Relaxed point defects in AlGa3N4 (Pmn21)

Each is one defect in a periodic cell, named by the atoms that it adds and removes. Nearby atoms may have rearranged, and its site needn't be the most stable one. Unless it was free, the lattice is the bulk crystal's, which may come from another functional.

N in place of one Ga atom (Al8Ga23N33, charge +1, atomic moments summing to 0.8 μB), loosely relaxed in r2SCAN:
64
Lattice="6.3244 5.4767 -5.1396 6.3244 -5.4767 -5.1396 -6.3244 5.4767 -5.1396" pbc="T T T"
N 6.327 4.571 -13.541
Ga 4.752 3.66 -12.862
Ga 7.9 3.66 -12.84
N 9.545 0.923 -10.955
N 2.818 1.121 -10.977
N 3.126 6.325 -10.959
N 6.251 0.872 -10.887
N 1.531 3.269 -10.904
N 4.782 3.669 -10.902
N 7.865 3.679 -10.883
N 1.545 9.12 -10.9
N 1.574 1.82 -10.587
Ga 7.899 1.822 -10.287
Ga 4.675 1.865 -10.255
Al -0.009 4.461 -10.268
Ga 3.164 4.488 -10.265
Al 6.319 4.572 -10.277
Ga 1.577 7.27 -10.26
Al 0.083 10.08 -10.269
N 6.322 -0.936 -8.381
N -0.004 4.542 -8.399
N 6.322 4.565 -8.38
N 9.475 -0.882 -8.308
N 3.151 -0.849 -8.326
N -1.627 1.802 -8.316
N 4.703 1.806 -8.314
N 7.938 1.795 -8.331
N 3.152 4.603 -8.329
N -1.627 7.281 -8.308
N 1.612 7.278 -8.299
N 1.613 1.806 -8.165
Ga 7.9 -1.877 -7.786
Ga 4.724 -1.82 -7.72
Ga 0.005 0.916 -7.712
Al 3.157 0.924 -7.7
Ga 6.326 0.89 -7.712
Al 9.475 0.899 -7.714
Ga 1.574 3.641 -7.713
Ga 7.902 3.641 -7.719
Ga -1.594 3.658 -7.702
Ga 4.742 3.661 -7.7
Ga -0.014 6.367 -7.711
Al 3.165 6.384 -7.709
N 6.651 -4.421 -5.765
N 4.761 -1.807 -5.763
N 3.195 0.931 -5.812
N 6.359 0.783 -5.749
N -0.035 0.872 -5.749
N -1.606 3.713 -5.74
N 1.538 3.714 -5.749
N 4.836 3.721 -5.742
Ga 1.574 1.838 -5.233
Ga 4.795 -3.612 -5.117
Ga 3.158 -0.889 -5.127
Ga -1.618 1.815 -5.142
Ga 4.781 1.817 -5.136
Ga -3.243 4.614 -5.123
Al -0.024 4.566 -5.135
Ga 3.173 4.573 -5.133
N 1.607 1.807 -3.294
N 3.154 -0.848 -3.158
N -1.621 1.804 -3.174
Ga 0.034 0.934 -2.65
Al 3.107 0.952 -2.648

N in place of one Ga atom (Al8Ga23N33, charge -1, atomic moments summing to 0.7 μB), loosely relaxed in r2SCAN:
64
Lattice="6.3244 5.4767 -5.1396 6.3244 -5.4767 -5.1396 -6.3244 5.4767 -5.1396" pbc="T T T"
N 6.122 4.827 -13.614
Ga 7.834 3.808 -12.855
N 5.514 5.955 -12.901
Ga 4.67 3.646 -12.842
Al 3.181 6.326 -12.841
N 3.199 0.911 -10.98
N 9.48 0.937 -10.972
N 3.158 6.427 -10.968
N 6.338 0.864 -10.883
N 1.547 3.697 -10.905
N 4.78 3.672 -10.898
N 7.848 3.702 -10.907
N 1.532 9.172 -10.855
Ga 1.595 1.827 -10.265
Ga 4.748 1.823 -10.265
Ga 7.914 1.845 -10.288
Al 0.011 4.567 -10.286
Ga 3.16 4.591 -10.276
Ga 1.579 7.322 -10.268
Al 6.313 4.572 -10.236
N 6.309 -0.928 -8.405
N -1.498 1.567 -8.444
N 1.743 1.878 -8.392
N 0.014 4.559 -8.402
N 9.435 -0.893 -8.343
N 3.14 -0.83 -8.335
N 4.751 1.799 -8.315
N 7.998 1.793 -8.325
N 6.337 4.459 -8.348
N 3.169 4.68 -8.328
N -1.589 7.284 -8.334
N 1.568 7.384 -8.309
Ga 7.885 -1.852 -7.706
Ga 4.712 -1.795 -7.704
Ga 6.355 0.899 -7.717
Al 3.149 0.961 -7.733
Ga -1.497 3.561 -7.725
Ga 1.603 3.613 -7.744
Ga 7.924 3.631 -7.683
Ga 4.722 3.654 -7.711
Al -3.122 6.366 -7.711
Ga 0.006 6.381 -7.697
Al 3.132 6.452 -7.712
N 6.374 -4.573 -5.916
N 3.19 0.926 -5.834
N 6.341 0.872 -5.755
N -1.538 3.655 -5.781
N 1.548 3.685 -5.777
N 4.765 3.687 -5.752
N 4.78 -1.794 -5.738
Ga 4.811 -3.686 -5.276
Al 6.298 4.658 -5.253
N 0.023 0.883 -5.248
Ga 1.601 1.836 -5.161
Ga 4.757 1.833 -5.154
Al 0.007 4.548 -5.156
Ga -3.148 4.584 -5.151
Ga 3.139 4.584 -5.156
Ga 3.157 -0.889 -5.145
Ga -1.566 1.819 -5.122
N 3.214 -0.932 -3.179
N 1.717 1.818 -3.175
N -1.674 1.862 -3.15
Ga 0.024 0.909 -2.803

N in place of one Ga atom (Al8Ga23N33, charge -3, atomic moments summing to 0.7 μB), loosely relaxed in r2SCAN:
64
Lattice="6.3244 5.4767 -5.1396 6.3244 -5.4767 -5.1396 -6.3244 5.4767 -5.1396" pbc="T T T"
N 6.38 4.221 -13.631
N 4.966 6.377 -13.595
Ga 4.782 3.724 -12.862
Ga 7.917 3.654 -12.836
Al 3.2 6.34 -12.837
N 3.186 0.924 -10.961
N 9.507 0.905 -10.965
N 3.176 6.395 -10.958
N 6.352 0.874 -10.886
N 1.549 3.683 -10.884
N 4.794 3.667 -10.886
N 7.909 3.658 -10.867
N 1.586 9.142 -10.914
Ga 4.757 1.826 -10.271
Ga 7.947 1.817 -10.254
Al 0.018 4.568 -10.268
Ga 3.182 4.572 -10.27
Al 6.346 4.578 -10.297
Ga 1.608 7.315 -10.256
Ga 1.583 1.814 -10.217
Al 0.02 10.044 -10.249
N 6.325 -0.926 -8.387
N 1.753 1.888 -8.361
N -1.997 2.207 -8.393
N 6.349 4.485 -8.39
N 0.036 4.609 -8.386
N 3.181 -0.862 -8.307
N 9.418 -0.937 -8.313
N 4.736 1.778 -8.314
N 7.926 1.75 -8.305
N 3.206 4.624 -8.322
N 1.687 7.243 -8.308
N -1.626 7.263 -8.298
Ga 7.882 -1.858 -7.693
Ga 4.75 -1.828 -7.711
Al 3.14 0.933 -7.716
Ga 6.326 0.889 -7.687
Ga 1.6 3.623 -7.723
Ga 4.757 3.629 -7.712
Ga 7.948 3.614 -7.715
Ga 0.033 6.436 -7.71
Al 3.206 6.377 -7.704
Ga -1.564 3.832 -7.648
N 6.39 -4.631 -5.838
N 4.819 -1.8 -5.765
N 3.195 0.926 -5.824
N 1.555 3.685 -5.759
N 4.783 3.675 -5.766
N 6.34 0.875 -5.728
N -1.523 3.713 -5.712
N 0.013 0.854 -5.562
Ga 4.808 -3.709 -5.159
Ga -1.528 1.809 -5.182
Ga 1.56 1.805 -5.192
Ga 3.197 -0.9 -5.127
Ga 4.755 1.844 -5.104
Ga -3.161 4.589 -5.117
Al 0.032 4.571 -5.127
Ga 3.173 4.564 -5.118
N 3.141 -0.794 -3.177
N -1.61 1.815 -3.176
N 1.633 1.815 -3.194
Ga 0.031 0.87 -2.655
Al 3.148 0.956 -2.559

N in place of one Al atom (Al7Ga24N33, charge +2), loosely relaxed in r2SCAN:
64
Lattice="6.3244 5.4767 -5.1396 6.3244 -5.4767 -5.1396 -6.3244 5.4767 -5.1396" pbc="T T T"
N 6.321 4.552 -13.516
Ga 4.727 3.66 -12.845
Ga 7.915 3.66 -12.846
N 6.321 0.871 -10.962
N 3.178 6.415 -10.972
N 3.111 0.97 -10.945
N 9.533 0.971 -10.945
N 4.731 3.676 -10.882
N 7.913 3.675 -10.882
N 1.524 9.089 -10.884
N 1.263 3.838 -10.8
Ga 1.506 1.827 -10.251
Ga 4.739 1.82 -10.281
Ga 7.904 1.819 -10.281
Al 6.322 4.564 -10.28
Al -0.003 10.008 -10.266
Ga 3.15 4.638 -10.25
Ga 1.615 7.249 -10.25
N -0.002 4.564 -8.715
N 6.322 -0.913 -8.469
N 6.321 4.556 -8.396
N 3.181 -0.868 -8.313
N 9.462 -0.867 -8.313
N -1.613 1.81 -8.324
N 1.607 1.81 -8.324
N 4.725 1.788 -8.303
N 7.918 1.788 -8.303
N 3.177 4.634 -8.316
N -1.634 7.28 -8.319
N 1.627 7.28 -8.319
Ga -1.613 3.657 -7.786
Ga 1.607 3.656 -7.785
Ga -0.004 6.417 -7.781
Ga 4.793 -1.782 -7.733
Ga 7.851 -1.781 -7.731
Ga 6.322 0.845 -7.729
Ga -0.003 0.897 -7.686
Al 3.158 0.92 -7.72
Al 9.485 0.92 -7.719
Ga 4.755 3.644 -7.708
Ga 7.887 3.644 -7.708
Al 3.181 6.417 -7.694
N 6.322 -4.64 -5.764
N 3.14 0.938 -5.833
N -1.54 3.709 -5.828
N 1.535 3.708 -5.826
N 5.051 -1.642 -5.663
N 6.322 0.541 -5.658
N -0.003 0.874 -5.738
N 4.795 3.612 -5.744
N 6.322 -0.904 -5.154
Ga -3.176 4.577 -5.153
Al -0.003 4.582 -5.202
Ga 3.171 4.577 -5.154
Ga 4.813 -3.649 -5.111
Ga 3.168 -0.837 -5.109
Ga 4.703 1.771 -5.11
Ga -1.567 1.862 -5.148
Ga 1.561 1.861 -5.148
N 3.141 -0.844 -3.175
N -1.611 1.847 -3.167
N 1.605 1.849 -3.166
Ga -0.002 0.901 -2.584
Al 3.137 0.94 -2.555

N in place of one Al atom (Al7Ga24N33, charge -2), loosely relaxed in r2SCAN:
64
Lattice="6.3244 5.4767 -5.1396 6.3244 -5.4767 -5.1396 -6.3244 5.4767 -5.1396" pbc="T T T"
N 6.31 4.555 -13.527
Ga 4.728 3.637 -12.846
Ga 7.903 3.657 -12.837
N 9.462 0.852 -10.967
N 3.111 0.993 -10.961
N 1.477 3.839 -10.99
N 3.215 6.419 -11.002
N 4.743 3.697 -10.89
N 7.825 3.676 -10.89
N 1.52 9.142 -10.896
N 6.302 0.981 -10.837
Ga 7.911 1.829 -10.277
Ga 1.482 1.939 -10.316
Ga 4.718 1.859 -10.256
Ga 3.099 4.638 -10.285
Al 6.298 4.563 -10.289
Ga 1.625 7.254 -10.294
Al -0.003 10.018 -10.273
N 0.755 4.986 -10.202
N 6.28 -0.953 -8.578
N -1.62 1.802 -8.352
N 1.606 1.827 -8.358
N 6.316 4.546 -8.4
N 9.494 -0.869 -8.328
N 3.122 -0.84 -8.334
N 4.703 1.792 -8.296
N 7.96 1.799 -8.326
N 3.175 4.592 -8.326
N -1.608 7.256 -8.348
N 1.624 7.293 -8.331
Ga 7.833 -1.779 -7.807
Ga 6.339 0.808 -7.806
Ga 4.736 -1.817 -7.724
Ga -0.008 0.92 -7.724
Al 3.143 0.918 -7.718
Al 9.504 0.911 -7.73
Ga -1.631 3.635 -7.697
Ga 4.748 3.636 -7.698
Ga 7.896 3.643 -7.709
Ga 1.6 3.653 -7.68
Ga 0.014 6.393 -7.681
Al 3.153 6.375 -7.707
N -0.019 4.541 -7.561
N 6.297 -4.636 -5.752
N 4.624 -1.9 -5.847
N 6.475 0.715 -5.841
N 0.008 0.871 -5.759
N 3.163 0.888 -5.834
N -1.687 3.636 -5.708
N 1.638 3.593 -5.696
N 4.828 3.581 -5.744
Al -0.024 4.552 -5.477
Ga 4.715 -3.628 -5.181
Ga 3.181 -0.948 -5.169
Ga 4.814 1.67 -5.172
Ga -1.579 1.832 -5.123
Ga 1.607 1.789 -5.115
Ga 3.198 4.516 -5.13
Ga -3.216 4.608 -5.129
N 3.137 -0.861 -3.193
N -1.626 1.769 -3.187
N 1.61 1.796 -3.155
Ga -0.016 0.893 -2.563
Al 3.161 0.914 -2.569

N in place of one Al atom (Al7Ga24N33, charge -4), loosely relaxed in r2SCAN:
64
Lattice="6.3244 5.4767 -5.1396 6.3244 -5.4767 -5.1396 -6.3244 5.4767 -5.1396" pbc="T T T"
N 6.295 4.544 -13.515
Ga 4.673 3.678 -12.831
Ga 7.902 3.657 -12.847
N 1.7 3.402 -11.075
N 3.197 0.848 -10.99
N 3.182 6.425 -11.004
N 9.446 0.934 -10.942
N 4.749 3.723 -10.878
N 7.835 3.709 -10.901
N 1.537 9.153 -10.858
N 6.308 1.023 -10.829
Ga 1.569 1.705 -10.332
Ga 4.694 1.873 -10.275
Ga 7.905 1.878 -10.262
Al 6.307 4.564 -10.275
Ga 1.518 7.17 -10.308
Ga 3.11 4.647 -10.206
N 1.232 4.354 -9.956
N 6.29 -0.894 -8.562
N 1.593 1.754 -8.375
N 6.337 4.529 -8.39
N 3.138 -0.846 -8.312
N 9.457 -0.839 -8.346
N -1.622 1.801 -8.341
N 4.642 1.829 -8.346
N 7.961 1.825 -8.332
N -1.653 7.31 -8.329
N 1.621 7.282 -8.33
N 3.295 4.662 -8.218
Ga 1.509 3.741 -8.096
Ga 7.819 -1.808 -7.789
Ga 6.293 0.89 -7.765
Ga 4.777 -1.784 -7.696
Ga -0.013 0.912 -7.712
Al 3.135 0.929 -7.712
Al 9.478 0.92 -7.729
Ga -1.637 3.64 -7.688
Ga 7.901 3.639 -7.667
Al 3.172 6.409 -7.67
Ga -0.026 6.453 -7.674
Ga 4.762 3.638 -7.641
N -0.075 4.613 -7.545
N 6.259 1.182 -5.941
N 6.28 -4.683 -5.762
N 4.643 -1.886 -5.824
N -0.014 0.86 -5.753
N 3.141 0.911 -5.834
N 1.605 3.615 -5.762
N -1.652 3.596 -5.703
N 4.747 3.698 -5.701
Al -0.01 4.569 -5.514
Ga 4.741 -3.617 -5.168
Ga 3.197 -0.918 -5.172
Ga 1.581 1.835 -5.163
Ga 4.731 1.815 -5.164
Ga 3.115 4.575 -5.171
Ga -1.599 1.811 -5.115
Ga -3.177 4.536 -5.106
Al 6.3 4.516 -5.121
N 3.136 -0.873 -3.203
N -1.613 1.806 -3.173
N 1.606 1.764 -3.204
Ga -0.014 0.885 -2.572
Al 3.155 0.899 -2.586

N in place of one Al atom (Al7Ga24N33, charge +1, atomic moments summing to 0.8 μB), loosely relaxed in r2SCAN:
64
Lattice="6.3244 5.4767 -5.1396 6.3244 -5.4767 -5.1396 -6.3244 5.4767 -5.1396" pbc="T T T"
N 6.307 4.56 -13.529
Ga 4.727 3.658 -12.844
Ga 7.904 3.676 -12.846
N 9.476 0.876 -10.951
N 3.106 1.004 -10.953
N 3.198 6.427 -10.98
N 6.308 0.859 -10.941
N 4.736 3.675 -10.881
N 7.822 3.658 -10.892
N 1.529 9.123 -10.902
N 1.363 3.912 -10.744
Ga 4.739 1.824 -10.268
Ga 7.895 1.808 -10.289
Al 6.302 4.565 -10.278
Al -0.004 10.026 -10.275
Ga 1.494 1.866 -10.248
N 0.258 4.719 -10.18
Ga 3.191 4.651 -10.241
Ga 1.658 7.304 -10.246
N 0.11 4.631 -8.699
N 6.284 -0.936 -8.431
N 3.143 -0.847 -8.369
N 6.326 4.559 -8.392
N 9.455 -0.872 -8.297
N -1.609 1.814 -8.344
N 1.612 1.823 -8.32
N 4.738 1.781 -8.285
N 7.92 1.784 -8.307
N 3.204 4.622 -8.306
N -1.619 7.275 -8.311
N 1.65 7.3 -8.311
Ga -1.579 3.679 -7.853
Ga 1.632 3.664 -7.752
Ga 0.024 6.433 -7.751
Ga 4.705 -1.823 -7.709
Ga 7.834 -1.77 -7.691
Ga 6.333 0.826 -7.694
Ga -0.005 0.907 -7.704
Al 3.159 0.914 -7.72
Al 9.494 0.927 -7.724
Ga 4.771 3.637 -7.689
Ga 7.9 3.647 -7.723
Al 3.188 6.403 -7.694
N -1.536 3.722 -5.863
N 6.31 -4.619 -5.764
N 4.62 -1.883 -5.814
N 0.008 0.869 -5.752
N 3.15 0.917 -5.829
N 1.524 3.681 -5.8
N 4.802 3.592 -5.728
N 6.437 0.599 -5.604
Ga 4.727 -3.656 -5.162
Ga 3.129 -0.914 -5.158
Ga -1.553 1.872 -5.175
Ga -3.175 4.605 -5.182
Al -0.011 4.57 -5.176
Ga 4.736 1.73 -5.104
Ga 1.574 1.84 -5.139
Ga 3.159 4.537 -5.134
N 3.145 -0.834 -3.195
N -1.617 1.814 -3.221
N 1.605 1.857 -3.154
Ga -0.012 0.913 -2.585
Al 3.141 0.943 -2.561

N in place of one Al atom (Al7Ga24N33, charge -1, atomic moments summing to 0.8 μB), loosely relaxed in r2SCAN:
64
Lattice="6.3244 5.4767 -5.1396 6.3244 -5.4767 -5.1396 -6.3244 5.4767 -5.1396" pbc="T T T"
N 6.316 4.557 -13.528
Ga 4.739 3.638 -12.859
Al 3.182 6.391 -12.859
Ga 7.905 3.657 -12.835
N 9.474 0.855 -10.963
N 3.111 1.004 -10.958
N 1.432 3.923 -10.973
N 3.197 6.41 -10.977
N 4.745 3.687 -10.898
N 7.834 3.675 -10.889
N 1.513 9.139 -10.904
N 6.311 0.978 -10.827
Ga 7.923 1.83 -10.272
Ga 1.495 1.935 -10.295
Ga 3.167 4.624 -10.282
Al 6.307 4.564 -10.288
N 0.439 4.823 -10.342
Ga 1.641 7.302 -10.286
Al 0 10.034 -10.272
Ga 4.727 1.849 -10.249
N 6.277 -0.953 -8.578
N 6.313 4.551 -8.4
N 9.498 -0.867 -8.315
N 3.123 -0.843 -8.336
N -1.618 1.802 -8.344
N 1.614 1.828 -8.349
N 4.709 1.793 -8.288
N 7.963 1.802 -8.316
N 3.165 4.595 -8.334
N -1.6 7.258 -8.347
N 1.622 7.28 -8.335
Ga 7.837 -1.771 -7.832
Ga 6.346 0.813 -7.836
Ga 4.732 -1.822 -7.737
Ga -0.004 0.921 -7.72
Al 3.15 0.913 -7.715
Ga -1.626 3.638 -7.696
Ga 1.609 3.641 -7.654
Ga 4.749 3.64 -7.698
Ga 7.898 3.652 -7.723
Al -3.161 6.396 -7.709
Ga 0.012 6.398 -7.66
Al 3.16 6.377 -7.703
N -0.007 4.543 -7.586
N 4.639 -1.894 -5.851
N 6.5 0.646 -5.838
N 0.012 0.87 -5.757
N 3.183 0.89 -5.83
N 6.314 -4.614 -5.749
N -1.685 3.637 -5.713
N 1.642 3.594 -5.684
N 4.834 3.588 -5.743
Al -0.02 4.549 -5.474
Ga 4.721 -3.626 -5.172
Ga 3.187 -0.945 -5.165
Ga 4.808 1.692 -5.16
Ga -1.573 1.834 -5.12
Ga 1.613 1.788 -5.11
Ga 3.201 4.521 -5.123
Ga -3.212 4.61 -5.131
N 3.142 -0.855 -3.192
N -1.624 1.771 -3.186
N 1.612 1.806 -3.147
Ga -0.013 0.899 -2.564

N in place of one Al atom (Al7Ga24N33, charge -3, atomic moments summing to 0.7 μB), loosely relaxed in r2SCAN:
64
Lattice="6.3244 5.4767 -5.1396 6.3244 -5.4767 -5.1396 -6.3244 5.4767 -5.1396" pbc="T T T"
N 6.291 4.543 -13.512
Ga 4.685 3.666 -12.843
Ga 7.905 3.668 -12.839
N 1.292 3.297 -11.109
N 3.158 0.898 -10.981
N 3.203 6.512 -10.99
N 9.433 0.925 -10.921
N 6.292 1.02 -10.858
N 4.744 3.72 -10.886
N 7.827 3.703 -10.895
N 1.528 9.178 -10.87
Ga 1.489 1.612 -10.306
Ga 4.691 1.866 -10.258
Ga 7.884 1.869 -10.252
Al 6.313 4.57 -10.279
Ga 1.538 7.268 -10.305
Ga 3.314 4.8 -10.159
N 1.59 4.126 -10.079
N 6.29 -0.884 -8.57
N 1.582 1.743 -8.367
N 6.32 4.532 -8.398
N 3.141 -0.844 -8.318
N 9.452 -0.839 -8.308
N -1.625 1.807 -8.34
N 4.652 1.83 -8.323
N 7.945 1.831 -8.315
N -1.66 7.305 -8.328
N 1.622 7.302 -8.328
N 3.286 4.706 -8.213
Ga 1.563 3.711 -8.043
Ga 7.816 -1.812 -7.835
Ga 4.783 -1.769 -7.679
Ga -0.03 0.908 -7.702
Al 3.135 0.922 -7.708
Ga 6.304 0.88 -7.717
Al 9.477 0.941 -7.72
Ga -1.627 3.657 -7.716
Ga 7.898 3.658 -7.681
N -0.039 4.605 -7.666
Ga -0.023 6.454 -7.699
Ga 4.755 3.646 -7.64
Al 3.166 6.453 -7.646
N 6.216 -4.74 -5.775
N 4.636 -1.88 -5.805
N 3.143 0.904 -5.835
N 6.313 1.031 -5.844
N 1.605 3.62 -5.786
N -0.023 0.87 -5.749
N -1.64 3.657 -5.732
N 4.74 3.651 -5.703
Al -0.002 4.59 -5.521
Ga 4.729 -3.619 -5.166
Ga 3.182 -0.922 -5.165
Ga 1.586 1.832 -5.173
Ga 4.753 1.768 -5.164
Ga 3.122 4.565 -5.157
Ga -1.567 1.886 -5.107
Al 6.275 4.492 -5.116
Ga -3.176 4.563 -5.111
N 3.13 -0.859 -3.197
N -1.614 1.829 -3.169
N 1.591 1.766 -3.215
Ga -0.028 0.884 -2.578
Al 3.142 0.913 -2.587

Ga in place of one N atom (Al8Ga25N31, charge +2), loosely relaxed in r2SCAN:
64
Lattice="6.3244 5.4767 -5.1396 6.3244 -5.4767 -5.1396 -6.3244 5.4767 -5.1396" pbc="T T T"
N 6.325 4.544 -13.53
Ga 4.741 3.716 -12.822
Ga 7.905 3.713 -12.82
N 3.153 0.933 -10.952
N 9.495 0.938 -10.953
N 6.323 0.863 -10.879
N 1.505 3.686 -10.86
N 4.76 3.706 -10.869
N 7.89 3.705 -10.868
N 3.135 6.394 -10.935
N 1.556 9.177 -10.888
Ga 4.715 1.854 -10.311
Ga 7.931 1.853 -10.309
Al 6.324 4.56 -10.259
Ga 1.576 7.334 -10.27
Al -0.001 10.041 -10.271
Ga 1.57 1.811 -10.244
Ga 3.131 4.582 -10.242
Ga -0.066 4.526 -8.932
N 4.652 1.86 -8.37
N 7.992 1.858 -8.368
N 6.323 4.547 -8.374
N 3.176 -0.858 -8.302
N 9.469 -0.862 -8.313
N -1.653 1.678 -8.29
N 1.642 1.694 -8.294
N 3.05 4.588 -8.28
N -1.662 7.38 -8.313
N 1.659 7.376 -8.313
N 6.326 -0.908 -8.19
Ga 6.321 1.157 -7.857
Ga 4.632 -1.928 -7.781
Ga 8.025 -1.94 -7.781
Ga -0.002 0.855 -7.686
Al 3.201 0.891 -7.68
Al 9.439 0.881 -7.681
Ga 4.713 3.682 -7.693
Ga 7.931 3.681 -7.691
Al -3.116 6.377 -7.684
Al 3.115 6.378 -7.684
Ga 0 6.58 -7.729
Ga -1.647 3.418 -7.511
Ga 1.625 3.446 -7.537
Al 6.337 -0.793 -6.218
N 6.325 1.018 -5.918
N 3.187 0.919 -5.796
N 4.768 3.7 -5.75
N 6.324 -4.605 -5.718
N 4.839 -1.778 -5.684
N -0.001 0.856 -5.733
N -1.548 3.645 -5.608
N 1.542 3.65 -5.626
Ga 4.754 -3.671 -5.098
Ga 3.189 -0.89 -5.099
Ga -1.587 1.755 -5.094
Ga 1.584 1.761 -5.103
Ga 4.747 1.859 -5.13
Ga -3.185 4.601 -5.113
Al -0.001 4.57 -5.059
Ga 3.181 4.601 -5.121
N 1.624 1.722 -3.158
N 3.273 -0.893 -3.135
N -1.625 1.728 -3.148
Ga 0 0.867 -2.516

Ga in place of one N atom (Al8Ga25N31, charge +4), loosely relaxed in r2SCAN:
64
Lattice="6.3244 5.4767 -5.1396 6.3244 -5.4767 -5.1396 -6.3244 5.4767 -5.1396" pbc="T T T"
N 6.31 4.576 -13.551
Ga 7.885 3.669 -12.861
Ga 4.704 3.687 -12.83
N 3.131 0.932 -10.952
N 9.46 0.969 -11.012
N 3.087 6.403 -11.006
N 6.29 0.881 -10.884
N 1.505 3.705 -10.91
N 4.729 3.674 -10.881
N 7.802 3.687 -10.925
N 1.502 9.172 -10.882
Ga 1.528 1.855 -10.548
Ga 7.883 1.854 -10.354
Ga 4.714 1.832 -10.276
Al -0.01 4.569 -10.269
Ga 3.133 4.591 -10.299
Al 6.27 4.554 -10.292
Ga 1.521 7.32 -10.315
N 6.254 -0.882 -8.389
N -1.616 1.866 -8.376
N 8.016 1.894 -8.396
N 6.293 4.524 -8.407
N -0.039 4.573 -8.403
N 1.574 7.295 -8.367
N 3.173 -0.771 -8.27
N 9.457 -0.834 -8.344
N 4.632 1.735 -8.26
N 3.131 4.581 -8.344
N -1.641 7.32 -8.303
Ga 2.631 1.218 -7.983
Ga 4.738 -2.014 -7.877
Ga 6.5 0.997 -7.874
Al 3.104 6.377 -7.75
Ga 7.885 -1.787 -7.746
Ga -0.136 0.859 -7.698
Al 9.489 0.938 -7.745
Ga 4.715 3.648 -7.698
Ga -1.623 3.692 -7.698
Ga 7.886 3.704 -7.688
Ga 1.538 3.809 -7.662
Ga -0.034 6.422 -7.701
Al 4.49 0.153 -6.902
N 4.705 -1.635 -5.879
N 6.143 0.845 -5.88
N 3.138 0.943 -5.862
N 6.264 -4.564 -5.785
N -0.024 0.874 -5.78
N 4.742 3.737 -5.76
N -1.59 3.678 -5.744
N 1.512 3.687 -5.747
Ga 4.689 -3.594 -5.197
Ga -1.642 1.81 -5.216
Al -0.053 4.579 -5.162
Ga 3.137 4.635 -5.151
Al 6.287 4.604 -5.154
Ga 2.999 -0.921 -5.063
Ga 1.527 1.849 -5.133
Ga 4.692 1.98 -5.058
Ga -3.196 4.584 -5.14
N -1.661 1.703 -3.266
N 3.133 -0.829 -3.17
N 1.579 1.824 -3.186
Ga -0.027 0.859 -2.623
Al 3.14 0.947 -2.582

Ga in place of one N atom (Al8Ga25N31, charge -2), loosely relaxed in r2SCAN:
64
Lattice="6.3244 5.4767 -5.1396 6.3244 -5.4767 -5.1396 -6.3244 5.4767 -5.1396" pbc="T T T"
N 6.24 4.449 -13.546
Ga 7.903 3.724 -12.86
Ga 4.685 3.624 -12.822
N 9.492 0.958 -10.96
N 1.543 3.74 -11.042
N 3.141 6.413 -10.957
N 6.316 0.893 -10.883
N 4.746 3.647 -10.869
N 7.864 3.678 -10.897
N 1.549 9.155 -10.868
Ga 1.573 1.82 -10.512
Ga 4.693 1.798 -10.258
Ga 7.903 1.829 -10.274
Al 6.301 4.511 -10.253
Al 0.033 4.559 -10.268
Ga 3.127 4.572 -10.273
Ga 1.584 7.314 -10.244
N 6.312 -0.907 -8.398
N 6.326 4.479 -8.393
N -0.06 4.709 -8.395
N 3.253 -0.959 -8.317
N 9.496 -0.844 -8.328
N -1.753 1.806 -8.324
Ga 1.606 1.829 -8.317
N 4.818 1.775 -8.308
N 7.938 1.803 -8.323
N 3.226 4.748 -8.332
N -1.645 7.304 -8.331
N 1.619 7.324 -8.296
Ga 7.909 -1.832 -7.826
Ga 4.807 -1.866 -7.677
Ga 6.384 0.891 -7.686
Al 9.433 0.913 -7.694
Ga -1.542 3.64 -7.718
Ga 4.699 3.631 -7.718
Ga 7.907 3.634 -7.685
Ga -0.029 6.468 -7.688
Al 3.186 6.471 -7.696
Ga -0.194 0.801 -7.63
Al 3.371 0.787 -7.613
Ga 1.577 3.893 -7.631
N -3.108 6.351 -5.963
N -1.529 3.673 -5.761
N 4.77 3.665 -5.767
N 4.819 -1.828 -5.726
N 3.26 0.849 -5.726
N 6.351 0.874 -5.741
N -0.087 0.804 -5.641
N 1.552 3.768 -5.641
Ga 1.583 1.812 -5.328
Ga 4.796 -3.679 -5.118
Ga 3.182 -0.963 -5.107
Ga -1.612 1.839 -5.125
Ga 4.782 1.836 -5.116
Ga -3.15 4.602 -5.138
Al -0.02 4.595 -5.126
Ga 3.193 4.614 -5.129
Al 6.314 4.57 -5.149
N 1.615 1.782 -3.278
N 3.154 -0.918 -3.18
N -1.601 1.824 -3.192
Ga -0.009 0.857 -2.685
Al 3.162 0.882 -2.675
N -0.051 0.808 -0.761
